Relaxed structures from a DFT study of the asymmetric 41.0° grain boundary (1 -11 7)/(3 -3 1) (Σ57) in CsCl-type NiAl

They can include metastable forms and reference structures, such as a clean host or a free molecule. Learned potentials proposed many of the starting structures, and made any amorphous part.

A form of the boundary (144 Al and 144 Ni atoms), relaxed in r2SCAN:
288
Lattice="10.7152 0 0.0065 3.8269 10.0085 0.0001 -1.5641 -3.5772 32.2625" pbc="T T T"
Al 0 0 0
Ni 6.887 6.382 0.113
Al 9.951 2.756 0.229
Ni 6.104 9.118 0.328
Al 9.187 5.52 0.464
Ni 1.54 1.867 0.562
Al 8.416 8.267 0.69
Ni 11.489 4.633 0.794
Al 3.831 0.983 0.885
Ni 10.741 7.4 1.026
Al 3.079 3.727 1.078
Ni 6.127 0.126 1.208
Al 13.029 6.499 1.285
Ni 5.381 2.845 1.393
Al 12.26 9.266 1.517
Ni 4.633 5.608 1.595
Al 7.66 1.997 1.756
Ni 3.85 8.386 1.852
Al 6.901 4.736 1.973
Ni 9.971 1.131 2.085
Al 6.139 7.486 2.208
Ni 9.186 3.861 2.318
Al 1.542 0.235 2.415
Ni 8.44 6.618 2.543
Al 11.485 2.999 2.625
Ni 7.638 9.378 2.816
Al 10.718 5.742 2.878
Ni 3.076 2.074 2.988
Ni 2.303 4.859 3.124
Al 9.943 8.488 3.11
Al 5.362 1.209 3.303
Al 4.616 3.954 3.437
Ni 12.283 7.631 3.351
Ni 7.656 0.344 3.583
Al 3.871 6.701 3.63
Ni 6.906 3.111 3.876
Al 13.764 9.535 3.961
Ni 6.121 5.791 4.097
Al 9.194 2.205 4.195
Ni 5.345 8.646 4.279
Al 8.437 4.987 4.374
Ni 0.758 1.376 4.45
Al 7.636 7.735 4.6
Ni 10.713 4.053 4.779
Al 3.054 0.53 4.983
Al 2.279 3.23 4.978
Ni 9.927 6.829 5.017
Al 12.239 5.972 5.191
Ni 5.315 -0.456 5.266
Ni 4.642 2.405 5.333
Ni 3.833 5.032 5.448
Al 11.525 8.714 5.425
Al 6.878 1.403 5.629
Ni 3.111 7.764 5.59
Al 6.11 4.224 6.118
Al 5.39 6.995 6.133
Ni 8.467 3.413 6.151
Al 0.748 -0.233 6.291
Ni 9.123 0.798 6.288
Ni 7.645 6.115 6.371
Al 11 2.431 6.734
Ni 6.937 8.802 6.699
Al 10.021 5.124 6.945
Ni 12.311 4.51 7.084
Al 9.136 7.767 7.218
Al 3.56 3.255 7.296
Ni 11.471 7.05 7.253
Ni 6.852 -0.383 7.444
Al 4.651 0.695 7.402
Al 3.244 6.176 7.456
Ni 6.885 2.415 7.699
Al 13.184 8.774 7.667
Ni 2.289 1.055 7.842
Ni 9.283 2.789 8.348
Al 7.839 4.787 8.315
Ni 10.577 0.628 8.443
Ni 5.75 6.219 8.442
Al 5.434 8.745 8.63
Al 8.15 0.745 8.988
Ni 11.762 3.07 9.12
Al 5.574 3.828 9.062
Ni 3.371 4.676 9.3
Al 11.869 5.662 9.36
Ni 3.624 7.4 9.353
Ni 11.783 8.144 9.437
Ni 5.714 1.348 9.473
Al 5.766 -1.001 9.599
Al 3.417 2.269 9.697
Ni 9.571 6.553 9.744
Ni 3.496 -0.151 9.841
Al 7.261 7.413 10.085
Al 9.678 4.127 10.214
Al 1.247 0.867 10.293
Ni 9.665 1.678 10.628
Ni 7.198 5.082 10.586
Al 9.686 -0.801 10.76
Al 7.332 2.591 10.794
Al 4.907 5.917 10.811
Ni 7.334 0.076 11.243
Ni 4.935 3.366 11.299
Ni 2.512 6.649 11.273
Al 2.603 4.228 11.514
Al 4.954 0.89 11.618
Al 11.022 7.615 11.579
Ni 8.706 8.45 11.826
Ni 11.08 5.203 11.868
Ni 2.692 1.783 12.006
Al 2.617 -0.698 12.111
Al 8.79 6.034 12.149
Al 11.126 2.734 12.197
Ni 0.372 0.287 12.531
Ni 8.834 3.599 12.456
Ni 6.496 6.864 12.529
Al 4.186 7.789 12.746
Al 8.814 1.139 12.846
Al 6.501 4.432 12.85
Ni 8.809 -1.316 13.133
Ni 4.202 5.333 13.143
Ni 6.517 1.972 13.151
Al 6.486 -0.481 13.499
Al 12.611 6.21 13.526
Al 4.217 2.864 13.564
Ni 4.164 0.369 13.844
Ni 1.919 3.737 13.825
Ni 10.294 7.081 13.843
Al 10.327 4.624 14.147
Al 1.898 1.271 14.218
Al 8.007 7.941 14.16
Ni 1.878 -1.203 14.418
Ni 10.329 2.151 14.509
Ni 8.024 5.486 14.478
Al 10.318 -0.302 14.823
Al 8.032 3.037 14.788
Al 5.73 6.369 14.821
Ni 8.017 0.58 15.135
Ni 3.445 7.262 15.121
Ni 5.745 3.914 15.175
Al 5.724 1.448 15.466
Al 3.449 4.801 15.467
Al 11.855 8.133 15.476
Ni 5.726 -1.005 15.77
Ni 3.445 2.346 15.848
Ni 11.871 5.666 15.778
Al 3.425 -0.132 16.129
Al 1.141 3.212 16.131
Al 9.573 6.556 16.133
Ni 9.553 4.078 16.414
Ni 1.127 0.758 16.485
Ni 7.272 7.429 16.492
Al 1.142 -1.709 16.786
Al 9.549 1.623 16.796
Al 7.274 4.976 16.797
Ni 9.553 -0.837 17.142
Ni 7.253 2.51 17.088
Ni 4.981 5.844 17.128
Al 7.267 0.055 17.442
Al 2.68 6.726 17.439
Al 4.966 3.387 17.474
Ni 4.974 0.938 17.785
Ni 2.668 4.273 17.753
Ni 11.119 7.627 17.844
Al 11.099 5.153 18.045
Al 4.99 -1.517 18.102
Al 2.671 1.801 18.116
Ni 2.704 -0.657 18.42
Ni 11.079 2.687 18.437
Ni 8.834 6.055 18.419
Al 0.387 0.215 18.736
Al 8.781 3.56 18.699
Al 6.512 6.905 18.764
Ni 8.796 1.091 19.119
Ni 6.481 4.452 19.112
Ni 4.189 7.74 19.13
Al 6.497 1.992 19.412
Al 4.183 5.285 19.417
Al 8.812 -1.365 19.516
Ni 6.502 -0.44 19.733
Ni 12.626 6.137 19.732
Ni 4.164 2.826 19.807
Al 4.208 0.39 20.114
Al 1.872 3.69 20.066
Al 10.381 7.122 20.151
Ni 10.306 4.641 20.257
Ni 4.292 -2.026 20.436
Ni 1.917 1.221 20.394
Al 8.043 5.534 20.644
Al 1.976 -1.191 20.684
Al 10.395 2.196 20.749
Ni 10.486 -0.225 20.99
Ni 8.062 3.058 20.964
Ni 5.664 6.349 21.02
Al 8.091 0.507 21.452
Al 5.666 3.834 21.469
Al 3.311 7.225 21.503
Ni 3.332 4.746 21.635
Ni 5.8 1.343 21.677
Al 3.32 2.297 22.049
Al 11.751 5.558 21.97
Al 5.737 -0.989 22.178
Ni 9.502 6.575 22.421
Ni 3.427 -0.129 22.519
Al 9.581 4.156 22.566
Al 7.232 7.426 22.664
Ni 1.215 -1.72 22.826
Ni 7.284 5.076 22.79
Ni 9.374 -0.976 22.91
Al 1.129 0.762 22.903
Ni 9.627 1.749 22.963
Ni 1.235 3.354 23.143
Al 7.424 2.596 23.201
Al 4.848 5.679 23.274
Al 7.564 -2.32 23.632
Ni 7.248 0.205 23.821
Ni 2.42 5.796 23.819
Al 5.159 1.637 23.948
Ni 3.715 3.636 23.915
Ni 10.709 5.369 24.42
Al -0.187 -2.35 24.595
Ni 6.112 4.01 24.564
Al 9.754 0.248 24.807
Ni 6.146 6.807 24.818
Al 8.347 5.729 24.861
Al 3.862 -1.343 25.045
Ni 1.527 -0.626 25.009
Al 9.438 3.169 24.966
Ni 0.686 1.915 25.178
Al 2.977 1.3 25.317
Al 1.998 3.993 25.529
Ni 6.061 -2.378 25.564
Ni 5.353 0.309 25.892
Ni 3.874 5.627 25.975
Al 12.25 6.657 25.971
Al 7.608 -0.571 26.13
Al 6.887 2.2 26.145
Ni 4.531 3.012 26.112
Al 6.12 5.021 26.634
Ni 9.887 -1.34 26.672
Al 1.472 -2.29 26.837
Ni 9.164 1.392 26.815
Ni 8.356 4.019 26.929
Ni 7.683 6.88 26.996
Al 0.759 0.452 27.072
Ni 3.07 -0.405 27.246
Al 10.719 3.194 27.284
Al 9.944 5.895 27.279
Ni 2.284 2.371 27.483
Al 5.361 -1.311 27.663
Ni 12.239 5.049 27.812
Al 4.561 1.437 27.888
Ni 7.653 -2.222 27.983
Al 3.804 4.219 28.068
Ni 6.876 0.634 28.166
Al -0.766 -3.111 28.301
Ni 6.092 3.314 28.387
Al 9.127 -0.277 28.632
Ni 5.341 6.08 28.68
Al 8.381 2.47 28.826
Ni 0.715 -1.207 28.912
Al 7.636 5.215 28.959
Ni 10.695 1.565 29.139
Al 3.055 -2.064 29.153
Ni 9.922 4.35 29.275
Ni 5.36 -2.953 29.446
Al 2.279 0.683 29.384
Al 1.513 3.425 29.637
Ni 4.558 -0.194 29.72
Al 11.456 6.189 29.847
Ni 3.812 2.563 29.945
Al 6.858 -1.062 30.054
Ni 3.026 5.293 30.177
Al 6.097 1.688 30.289
Ni 9.148 -1.962 30.411
Al 5.337 4.427 30.506
Al 0.737 -2.842 30.746
Ni 8.365 0.816 30.668
Ni 7.616 3.579 30.869
Al -0.032 -0.075 30.977
Ni 6.87 6.299 31.054
Ni 2.257 -0.976 31.237
Al 9.919 2.697 31.184
Al 9.166 5.442 31.378
Ni 1.509 1.791 31.469
Al 4.581 -1.843 31.573
Ni 11.458 4.558 31.701
Al 3.811 0.905 31.799
Ni 6.894 -2.694 31.934
Al 3.047 3.668 32.034
Ni 6.111 0.042 32.149

A form of the boundary (140 Al and 140 Ni atoms), relaxed in r2SCAN:
280
Lattice="10.7152 0 -0.006 3.8269 10.0085 0.0044 2.2478 -0.4487 31.4457" pbc="T T T"
Ni 1.913 5.004 0
Al 4.978 1.37 0.102
Ni 11.868 7.761 0.234
Al 4.212 4.12 0.313
Ni 7.286 0.502 0.464
Al 3.446 6.876 0.533
Ni 6.51 3.25 0.652
Al 13.4 9.629 0.761
Ni 5.74 5.993 0.858
Al 8.808 2.376 0.994
Ni 4.983 8.741 1.083
Al 8.036 5.124 1.22
Ni 11.116 1.502 1.33
Al 7.268 7.876 1.427
Al 2.686 0.609 1.632
Ni 10.34 4.258 1.554
Ni 9.559 7.006 1.779
Al 1.92 3.366 1.855
Ni 8.795 9.734 1.967
Al 11.86 6.13 2.089
Ni 4.229 2.478 2.171
Al 11.09 8.87 2.325
Ni 3.459 5.257 2.394
Al 6.507 1.598 2.536
Ni 13.407 7.996 2.622
Al 5.747 4.356 2.735
Ni 8.808 0.723 2.846
Al 4.988 7.102 2.94
Ni 8.031 3.465 3.077
Al 4.225 9.866 3.134
Ni 7.273 6.248 3.304
Al 10.322 2.62 3.402
Ni 6.506 8.998 3.532
Al 9.549 5.352 3.646
Ni 1.911 1.706 3.731
Ni 11.845 4.487 3.924
Al 8.794 8.104 3.868
Al 4.225 0.828 4.019
Al 3.451 3.635 4.193
Ni 11.061 7.235 4.201
Ni 6.503 -0.033 4.46
Al 13.375 6.372 4.491
Ni 5.736 2.702 4.637
Al 12.603 9.072 4.713
Ni 4.971 5.468 4.821
Al 8.056 1.797 4.92
Ni 4.231 8.268 4.935
Al 7.272 4.584 5.098
Ni 10.34 0.917 5.171
Al 6.482 7.4 5.397
Ni 9.532 3.709 5.562
Al 1.937 0.122 5.76
Al 11.805 2.823 5.772
Ni 8.76 6.457 5.779
Ni 3.475 2.061 5.912
Ni 8.031 9.23 5.885
Al 11.073 5.58 5.988
Ni 2.69 4.656 6.278
Al 10.283 8.381 6.326
Al 5.663 1.09 6.601
Ni 12.521 7.438 6.65
Ni 8.041 0.185 6.83
Ni 7.326 2.921 6.846
Al 4.16 6.587 6.804
Al 4.994 3.851 6.873
Al 14.124 9.23 6.976
Ni 6.565 5.718 7.054
Al 9.694 2.022 7.382
Ni 5.642 8.362 7.663
Ni 10.971 4.062 7.841
Ni 3.479 0.475 7.853
Al 8.62 4.734 7.921
Al 7.935 7.732 7.905
Al 2.587 2.911 7.95
Ni 10.193 6.669 7.98
Al 12.748 5.696 8.357
Al 1.216 0.616 8.544
Ni 9.662 9.492 8.495
Al 7.483 1.463 8.82
Ni 6.413 3.793 8.918
Ni 14.042 7.649 8.892
Ni 9.571 0.156 8.991
Al 5.489 6.26 9.037
Al 11.659 8.244 9.175
Al 4.995 1.788 9.313
Ni 3.913 4.377 9.281
Ni 2.808 1.987 10.038
Ni 11.134 5.581 9.969
Al 7.157 9.642 10.041
Al 11.408 3.152 10.054
Al 9.098 6.731 10.133
Ni 9.097 4.075 10.408
Ni 6.848 7.392 10.657
Al 4.618 8.377 10.727
Ni 11.403 0.762 10.785
Al 9.17 1.618 10.851
Al 6.883 4.955 10.89
Ni 6.864 2.455 11.061
Al 6.794 -0.016 11.186
Ni 4.597 5.922 11.218
Al 13.01 6.668 11.17
Ni 13.025 9.112 11.166
Al 4.547 3.409 11.411
Ni 12.986 4.275 11.634
Ni 10.778 7.579 11.739
Ni 4.563 0.958 11.789
Al 8.443 8.49 12.131
Al 10.668 5.099 12.155
Al 2.257 1.831 12.257
Ni 8.416 6.042 12.426
Ni 6.133 9.364 12.398
Ni 10.65 2.678 12.46
Al 8.358 3.544 12.752
Al 6.088 6.892 12.847
Al 10.647 0.182 12.886
Ni 8.317 1.061 13.047
Ni 14.48 7.735 13.049
Ni 6.069 4.408 13.128
Al 6.091 1.981 13.398
Al 3.775 5.298 13.406
Al 12.212 8.641 13.405
Ni 12.236 6.205 13.68
Ni 9.943 9.546 13.671
Ni 3.822 2.878 13.785
Al 3.815 0.406 14.079
Al 12.222 3.752 14.053
Al 9.941 7.073 14.062
Ni 9.895 4.585 14.379
Ni 7.64 7.957 14.402
Ni 12.206 1.274 14.453
Al 9.886 2.142 14.743
Al 7.624 5.492 14.742
Al 5.33 8.821 14.72
Ni 7.587 3.028 15.081
Ni 5.303 6.357 15.089
Ni 13.717 9.68 15.102
Al 7.601 0.569 15.403
Al 5.325 3.919 15.444
Al 13.74 7.237 15.375
Ni 5.325 1.46 15.735
Ni 13.744 4.79 15.718
Ni 11.448 8.12 15.712
Al 11.448 5.662 16.003
Al 9.172 9.011 16.044
Al 3.033 2.343 16.072
Ni 3.056 -0.099 16.345
Ni 11.47 3.223 16.358
Ni 9.185 6.552 16.366
Al 11.442 0.759 16.727
Al 9.148 4.089 16.706
Al 6.887 7.438 16.704
Ni 9.133 1.624 17.045
Ni 4.566 8.307 16.994
Ni 6.878 4.995 17.068
Al 6.832 2.507 17.385
Al 4.55 5.828 17.395
Al 12.958 9.174 17.368
Ni 12.95 6.702 17.662
Ni 6.829 0.034 17.776
Ni 4.536 3.375 17.767
Al 4.561 0.939 18.042
Al 12.997 4.283 18.042
Al 10.682 7.6 18.049
Ni 10.704 5.172 18.319
Ni 2.292 1.845 18.398
Ni 8.455 8.519 18.4
Al 10.684 2.688 18.601
Al 6.126 9.398 18.561
Al 8.414 6.036 18.696
Ni 10.639 0.216 19.049
Ni 8.356 3.539 19.021
Ni 6.123 6.902 18.987
Al 14.516 7.749 19.19
Al 8.33 1.09 19.316
Al 6.104 4.481 19.292
Ni 5.995 2.001 19.708
Ni 12.209 8.622 19.658
Ni 3.786 5.305 19.813
Al 12.225 6.171 20.036
Ni 12.175 3.658 20.23
Ni 3.747 0.468 20.281
Al 3.762 2.913 20.277
Al 9.978 9.596 20.261
Ni 9.909 7.125 20.386
Al 9.89 4.625 20.558
Al 7.602 7.963 20.596
Al 12.154 1.203 20.72
Ni 5.369 8.819 20.662
Ni 9.925 2.189 20.79
Ni 7.675 5.506 21.039
Al 7.675 2.849 21.314
Al 9.615 -0.062 21.406
Al 5.365 6.429 21.393
Ni 13.964 7.594 21.41
Ni 5.638 3.999 21.479
Al 11.777 7.793 22.134
Ni 12.86 5.203 22.166
Al 5.114 1.337 22.273
Al 11.283 3.32 22.41
Ni 10.36 5.787 22.529
Ni 7.202 9.424 22.456
Ni 2.731 1.931 22.555
Al 9.29 8.117 22.627
Al 15.557 8.964 22.903
Ni 7.111 0.088 22.952
Al 4.025 3.884 23.09
Al 8.837 1.848 23.542
Ni 6.58 2.911 23.467
Al 8.152 4.847 23.526
Al 14.186 6.669 23.497
Ni 5.802 5.518 23.606
Ni 13.294 9.105 23.594
Ni 11.131 1.218 23.784
Al 7.078 7.558 24.065
Ni 10.208 3.862 24.393
Al 2.648 0.35 24.471
Al 12.612 2.993 24.643
Al 11.778 5.729 24.574
Ni 9.446 6.659 24.601
Ni 8.731 9.395 24.617
Ni 4.252 2.142 24.797
Al 11.11 8.49 24.847
Al 6.49 1.2 25.121
Ni 14.082 4.924 25.169
Al 5.699 4 25.459
Ni 13.298 7.519 25.535
Ni 8.741 0.35 25.563
Ni 8.012 3.123 25.668
Al 4.967 6.757 25.675
Al 14.836 9.458 25.687
Ni 7.24 5.872 25.886
Al 10.29 2.181 26.051
Al 9.5 4.996 26.35
Ni 6.433 8.663 26.276
Ni 12.541 1.312 26.512
Al 8.716 7.783 26.527
Ni 11.801 4.112 26.626
Al 4.17 0.508 26.734
Ni 11.036 6.879 26.811
Al 3.397 3.208 26.956
Ni 10.27 9.613 26.987
Ni 5.712 2.345 27.246
Al 13.321 5.945 27.254
Al 12.547 8.752 27.428
Ni 4.928 5.094 27.523
Al 7.979 1.476 27.579
Ni 14.862 7.874 27.716
Al 7.224 4.228 27.801
Ni 10.267 0.583 27.915
Al 6.45 6.96 28.046
Ni 9.499 3.333 28.143
Al 12.547 -0.285 28.313
Ni 8.742 6.116 28.371
Al 11.785 2.478 28.507
Ni 7.965 8.857 28.601
Al 11.025 5.224 28.713
Ni 3.366 1.584 28.826
Al 10.266 7.983 28.912
Al 5.682 0.71 29.122
Ni 13.313 4.323 29.053
Ni 12.544 7.102 29.276
Al 4.912 3.45 29.358
Ni 7.978 -0.153 29.48
Al 14.852 6.214 29.592
Ni 7.213 2.574 29.668
Al 14.086 8.971 29.815
Ni 6.432 5.322 29.893
Al 9.504 1.705 30.02
Ni 5.657 8.079 30.118
Al 8.736 4.456 30.227
Ni 11.789 0.839 30.364
Al 7.965 7.204 30.453
Ni 11.033 3.588 30.589
Al 3.372 -0.048 30.686
Ni 10.263 6.33 30.796
Al 13.327 2.704 30.914
Ni 9.486 9.078 30.983
Al 12.56 5.46 31.134
Ni 4.904 1.82 31.213
Al 11.795 8.21 31.345
